Relaxed structures: amorphous Fe66Ni16B12Si6

A learned potential made each cell by melting and quenching, and DFT then relaxed it at 0 K.

A cell of the glass, with its volume free (12 B, 66 Fe, 16 Ni and 6 Si atoms), relaxed in r2SCAN:
100
Lattice="10.3071 0 0 0 10.3071 0 0 0 10.3071" pbc="T T T"
Fe 9.624 5.001 0.031
Fe 6.697 5.836 0.125
Fe 6.49 9.491 0.14
Si 3.737 3.417 0.467
Ni 4.624 7.783 0.477
Fe 1.461 3.572 0.679
Ni 8.698 9.019 0.692
Fe 5.122 1.328 0.769
Fe 7.749 1.355 0.887
Fe 9.868 2.316 0.941
Fe 3.473 9.814 0.858
Fe 0.582 10.213 0.993
Si 2.315 7.853 1.244
Fe 7.69 3.861 1.293
Fe 3.685 5.863 1.424
Fe 2.442 1.499 1.628
Fe 8.678 6.53 1.62
Fe 1.048 5.864 1.736
B 5.248 9.361 1.827
Fe 6.545 7.705 1.947
Fe 5.342 4.197 1.984
B 6.844 5.632 2.127
Fe 0.248 8.139 2.315
Fe 9.838 4.248 2.396
B 4.215 2.43 2.54
Fe 7.008 10.206 2.541
Fe 2.739 4.003 2.662
Fe 6.282 2.256 3.007
Fe 9.752 0.14 3.123
Ni 4.591 0.438 3.066
Fe 8.628 2.292 3.135
Fe 4.068 8.1 3.067
Fe 2.095 9.697 3.058
Ni 8.464 8.506 3.18
Fe 0.813 2.236 3.299
B 1.043 4.866 3.63
B 3.814 5.505 3.572
Ni 5.639 6.193 3.572
Fe 7.696 4.658 3.697
Fe 2.133 6.735 3.665
Ni 9.842 6.26 3.873
Ni 3.022 1.918 4.099
Fe 4.829 3.795 4.413
Fe 6.026 8.82 4.446
Fe 7.725 6.929 4.569
Si 7.293 0.808 4.68
Fe 0.336 8.492 4.731
B 2.586 8.454 4.745
Fe 10.069 3.811 4.876
Fe 2.524 4.407 5.027
Fe 3.884 9.922 5.18
Fe 1.535 0.264 5.31
Fe 9.666 1.317 5.337
Ni 7.572 2.987 5.283
Fe 4.066 6.667 5.336
B 1.273 2.421 5.433
Fe 5.299 1.693 5.553
Fe 8.298 9.272 5.572
Ni 6.297 5.203 5.722
Si 0.853 6.024 5.745
Fe 8.684 5.283 6.259
Fe 3.094 2.259 6.398
Fe 6.843 7.429 6.692
Fe 9.42 7.547 6.668
Fe 1.827 8.111 6.679
Fe 1.212 3.977 6.942
Fe 5.959 9.912 6.882
Fe 4.542 4.185 6.961
Fe 8.045 1.06 7.077
Ni 9.2 3.093 7.114
Fe 4.334 8.138 7.124
Fe 10.206 9.766 7.163
Si 6.672 3.075 7.338
Ni 2.844 5.875 7.343
B 5.145 6.181 7.269
Fe 2.975 10.215 7.363
Fe 1.011 1.561 7.563
Fe 4.733 1.719 7.957
Ni 6.877 5.237 8.099
Ni 0.393 5.996 8.081
B 9.02 4.845 8.308
B 0.52 8.023 8.34
Fe 7.906 9.202 8.272
Ni 2.916 3.615 8.622
Fe 5.935 7.605 8.846
Fe 6.701 1.084 9.044
Fe 0.279 3.33 9.008
Fe 8.546 6.966 8.992
Fe 2.773 7.792 9.058
Fe 1.472 9.811 9.148
Si 4.555 9.788 9.055
Ni 9.428 0.778 9.29
Fe 8.152 3.161 9.347
Fe 4.454 5.642 9.259
B 9.745 9.06 9.266
Ni 2.969 1.415 9.532
Fe 5.806 3.464 9.647
Fe 1.979 5.56 9.784
B 0.994 1.527 9.863
Fe 0.328 7.487 10.304

A cell of the glass, with its volume free (12 B, 66 Fe, 16 Ni and 6 Si atoms), relaxed in r2SCAN:
100
Lattice="10.3204 0 0 0 10.3204 0 0 0 10.3204" pbc="T T T"
Fe 2.347 0.862 0.001
Fe 5.456 6.279 0.112
Fe 8.544 9.225 0.072
Fe 3.04 6.789 0.18
Ni 4.607 1.652 0.434
B 0.859 3.893 0.364
B 2.467 4.678 0.386
Fe 8.595 6.888 0.456
Fe 4.377 9.414 0.521
Fe 4.518 3.995 0.571
Ni 8.129 1.085 0.778
Fe 7.233 4.797 0.804
Fe 0.735 6.038 0.964
Si 6.522 8.45 1.152
Fe 9.23 3.131 1.465
Si 0.013 8.347 1.459
Fe 1.881 2.539 1.636
Fe 2.202 9.308 1.63
Ni 6.533 2.768 1.726
B 9.118 5.273 1.668
Fe 0.005 0.54 1.839
B 3.387 0.806 1.802
Fe 6.063 0.394 1.95
Fe 4.534 7.36 2.025
Fe 3.118 5.05 2.377
Fe 0.608 4.506 2.621
Fe 5.523 5.005 2.632
Fe 7.406 6.571 2.58
Fe 8.345 9.393 2.577
Fe 2.011 7.229 2.749
Fe 4.248 2.457 2.806
Fe 8.069 1.548 3.107
Fe 9.777 6.581 3.195
Fe 4.144 9.868 3.258
Fe 8.244 4.362 3.404
Ni 6.121 8.529 3.406
Fe 1.966 0.815 3.514
Si 0.039 2.419 3.515
Fe 0.373 8.771 3.816
B 2.447 8.959 4.045
Fe 6.345 2.969 4.07
Fe 2.237 3.375 4.079
Fe 3.997 7.337 4.314
Si 1.804 5.686 4.407
Fe 6.132 0.501 4.485
Ni 8.185 8.088 4.53
Fe 9.612 0.366 4.56
Si 4.376 4.222 4.565
Fe 6.144 6.124 4.75
B 8.383 6.055 4.757
Fe 3.882 1.673 5.1
Fe 10.138 4.461 5.077
Ni 8.721 2.527 5.243
Fe 1.163 2.178 5.693
Fe 10.141 6.935 5.673
Fe 2.073 7.643 5.743
Fe 3.759 9.58 5.686
Fe 1.453 10.085 5.653
Fe 5.971 8.582 5.763
Ni 7.702 4.569 5.965
Ni 3.91 5.682 6.179
Fe 7.738 0.675 6.306
Ni 6.188 2.571 6.295
Fe 9.264 9.092 6.342
B 4.121 7.691 6.453
Ni 7.705 6.93 6.59
Fe 1.64 5.144 6.687
Fe 3.414 3.275 6.836
Fe 5.27 0.581 7.104
Fe 10.196 0.928 7.212
Si 5.734 4.543 7.15
Fe 9.58 5.337 7.429
Fe 2.828 0.913 7.556
B 0.788 6.867 7.635
Ni 0.947 8.877 7.581
Ni 7.22 9.156 7.632
Fe 8.545 2.986 7.657
Ni 0.644 3.24 7.722
Fe 5.509 6.764 7.69
B 6.823 1.674 8.022
Fe 2.833 7.137 8.027
Fe 4.722 8.88 8.143
Fe 9.109 7.63 8.392
B 1.237 1.452 8.629
Fe 5.008 2.596 8.612
Ni 7.434 5.497 8.638
Fe 8.463 0.652 8.705
Fe 3.803 5.018 8.706
Fe 1.289 5.283 9.027
B 4.177 0.462 9.102
Fe 2.639 9.172 9.21
B 5.847 4.471 9.338
Fe 2.481 3.012 9.371
Ni 6.786 7.831 9.381
Fe 6.26 0.129 9.593
Fe 7.272 2.846 9.722
Ni 0.784 7.679 9.656
Fe 0.302 10.062 9.701
Fe 9.382 4.577 9.776
Fe 10.173 2.178 9.856

A cell of the glass, with its volume free (12 B, 66 Fe, 16 Ni and 6 Si atoms), relaxed in r2SCAN:
100
Lattice="10.3025 0 0 0 10.3025 0 0 0 10.3025" pbc="T T T"
B 3.571 2.613 0.028
Fe 4.656 0.637 0.131
Fe 6.278 7.206 0.442
Fe 0.842 0.386 0.779
Fe 1.915 8.074 1.024
Fe 0.278 4.302 1.056
Ni 6.855 0.954 1.158
Fe 5.286 2.82 1.159
Fe 7.701 3.396 1.152
Ni 2.978 4.211 1.181
Ni 10.138 6.773 1.342
B 7.72 9.426 1.345
Fe 5.228 5.15 1.525
B 0.604 2.295 1.57
Fe 2.809 1.812 1.731
Fe 7.955 5.686 1.718
Fe 5.671 9.104 1.738
Fe 9.844 9.072 1.794
Fe 3.998 7.352 2.012
Fe 8.979 1.015 2.101
Ni 3.102 9.793 2.17
Fe 1.837 5.923 2.297
Si 5.022 0.855 2.673
Fe 8.114 7.869 2.677
Fe 9.495 3.102 2.888
B 1.282 9.146 2.948
Fe 0.875 0.913 3.104
Fe 6.039 6.956 3.062
Fe 4.336 3.129 3.292
Fe 1.723 3.498 3.304
Fe 6.643 4.551 3.283
Fe 6.941 2.244 3.378
Fe 9.908 5.294 3.371
Fe 7.208 9.964 3.506
Fe 3.831 5.384 3.637
Fe 0.172 7.493 3.836
Fe 2.548 7.645 3.977
Fe 3.122 1.279 4.097
Ni 4.627 9.308 4.126
Fe 9.639 9.661 4.25
Si 8.028 6.265 4.434
B 4.507 7.272 4.443
Fe 8.899 1.623 4.681
B 5.578 5.859 4.768
B 0.004 3.76 4.875
Ni 8.243 3.969 4.936
Fe 1.594 5.486 4.883
Fe 1.83 9.744 4.914
Ni 5.513 1.243 4.99
Fe 1.142 1.946 5.234
Ni 5.473 3.884 5.23
Fe 6.361 7.864 5.301
Fe 7.646 0.044 5.95
Ni 3.13 3.524 5.99
Fe 8.732 7.915 6.008
B 5.278 9.763 6.023
Ni 4.016 5.998 6.052
Fe 9.707 5.501 6.161
Fe 0.926 7.844 6.202
Fe 3.536 8.348 6.167
B 1.074 3.894 6.345
Ni 10.077 0.124 6.431
Fe 3.521 0.798 6.373
Fe 6.84 5.519 6.444
B 4.896 2.48 6.534
Ni 7.046 2.594 6.476
Fe 9.644 2.702 6.781
Ni 1.774 5.658 7.243
Si 6.605 8.815 7.39
Si 1.81 9.759 7.388
Fe 5.899 0.863 7.537
Fe 1.741 2.093 7.563
Fe 5.145 4.337 7.761
B 3.578 5.837 8.005
Ni 8.296 1.205 8.057
Fe 8.05 4.033 8.075
Si 10.122 6.803 8.135
Ni 8.822 9.106 8.08
Fe 4.303 9.55 8.103
Fe 7.653 6.813 8.255
Fe 5.197 7.12 8.295
Fe 4.107 2.164 8.445
Fe 0.294 4.144 8.458
Fe 2.548 7.695 8.521
Ni 0.246 0.7 8.68
Fe 2.792 4.151 8.905
Fe 6.627 2.32 9.38
Fe 0.47 8.685 9.517
Fe 6.541 9.478 9.622
Fe 2.559 10.27 9.584
Fe 6.518 4.961 9.73
Fe 9.034 5.399 9.847
B 4.628 3.974 9.889
Fe 1.384 5.955 9.898
Fe 1.572 2.442 9.98
Fe 9.437 2.493 10.046
Fe 8.8 0.059 10.138
Fe 3.867 6.124 10.074
Si 4.194 8.534 10.247
Fe 8.553 7.874 10.266

A cell of the glass, with its volume free (12 B, 66 Fe, 16 Ni and 6 Si atoms), relaxed in r2SCAN:
100
Lattice="10.3206 0 0 0 10.3206 0 0 0 10.3206" pbc="T T T"
Si 7.895 0.396 0.024
Fe 4.337 6.836 0.043
Fe 8.185 8.277 0.1
Fe 0.138 9.982 0.075
Ni 2.143 5.273 0.238
Fe 1.644 7.758 0.151
Fe 5.21 0.308 0.335
Fe 8.085 3.854 0.628
B 3.591 8.712 0.674
B 5.894 3.701 0.777
Fe 9.535 6.315 0.816
Fe 6.706 5.969 0.97
Ni 9.642 1.733 1.321
Fe 5.775 8.476 1.436
B 2.041 9.284 1.448
Fe 4.327 4.938 1.51
Ni 2.54 3.182 1.556
Fe 0.147 4.24 1.61
Fe 1.531 1.003 1.708
B 1.115 6.371 1.664
Ni 7.099 1.68 1.768
Fe 4.725 2.205 1.758
Fe 0.247 8.379 2.068
Fe 3.059 7.217 2.163
Fe 8.55 9.931 2.175
Fe 3.777 10.037 2.224
Fe 8.185 7.566 2.409
Fe 6.214 3.892 2.797
Fe 8.228 5.232 2.847
Fe 2.021 5.026 3.009
Fe 8.644 2.917 3.111
B 3.788 3.66 3.127
Fe 5.929 6.657 3.114
Fe 5.654 0.463 3.331
Fe 1.074 2.765 3.389
Fe 10.232 6.365 3.412
Ni 3.142 1.685 3.456
Ni 1.845 9.617 3.548
Si 10.296 0.694 3.687
B 10.152 4.332 3.686
Fe 6.915 8.854 3.847
B 6.796 2.164 3.896
Ni 4.237 8.333 3.929
Fe 4.093 5.511 4.12
Ni 8.082 0.752 4.345
Fe 9.586 8.796 4.331
Fe 1.935 7.252 4.491
Fe 5.027 2.836 4.599
Si 6.37 5.028 4.862
Fe 7.981 7.017 5.037
Fe 3.757 0.115 5.073
Fe 9.83 2.66 5.105
Fe 2.923 3.618 5.141
B 5.53 9.442 5.106
Fe 8.832 4.86 5.174
B 10.067 6.76 5.364
Fe 0.951 4.856 5.505
Fe 1.704 1.563 5.577
Fe 5.606 7.265 5.657
Fe 5.967 1.09 5.827
Fe 7.486 2.984 5.834
Fe 1.312 9.473 5.844
B 3.974 1.923 6.242
Fe 7.48 9.441 6.181
Fe 9.59 0.555 6.287
Ni 3.306 8.137 6.435
Ni 3.376 5.646 6.47
Ni 1.215 6.989 6.723
Fe 9.628 8.339 6.697
Fe 6.881 5.462 7.016
Ni 5.185 9.386 7.011
Fe 5.362 3.511 7.184
Fe 2.972 0.234 7.319
Fe 10.217 3.193 7.345
Fe 9.426 5.766 7.253
Ni 2.771 3.009 7.512
Fe 7.538 1.325 7.687
Si 7.551 7.648 7.677
Ni 1.412 4.951 8.012
Fe 5.178 6.903 8.011
Fe 0.855 1.026 8.118
Fe 4.856 1.23 8.267
Si 7.882 3.714 8.27
Fe 1.352 8.977 8.292
Fe 2.611 6.927 8.524
Ni 8.99 9.762 8.457
Si 3.686 4.898 8.665
B 2.799 1.64 8.842
Fe 6.474 9.425 8.934
Ni 10.01 7.377 8.961
Fe 4.003 8.852 8.968
Fe 7.983 5.955 9.248
Fe 9.294 2.038 9.323
Fe 5.898 4.745 9.345
Fe 9.972 4.53 9.476
Fe 6.488 2.275 9.69
B 6.357 7.417 9.757
Fe 1.344 2.676 9.922
Fe 4.05 2.943 9.908
Fe 2.693 0.157 10.116
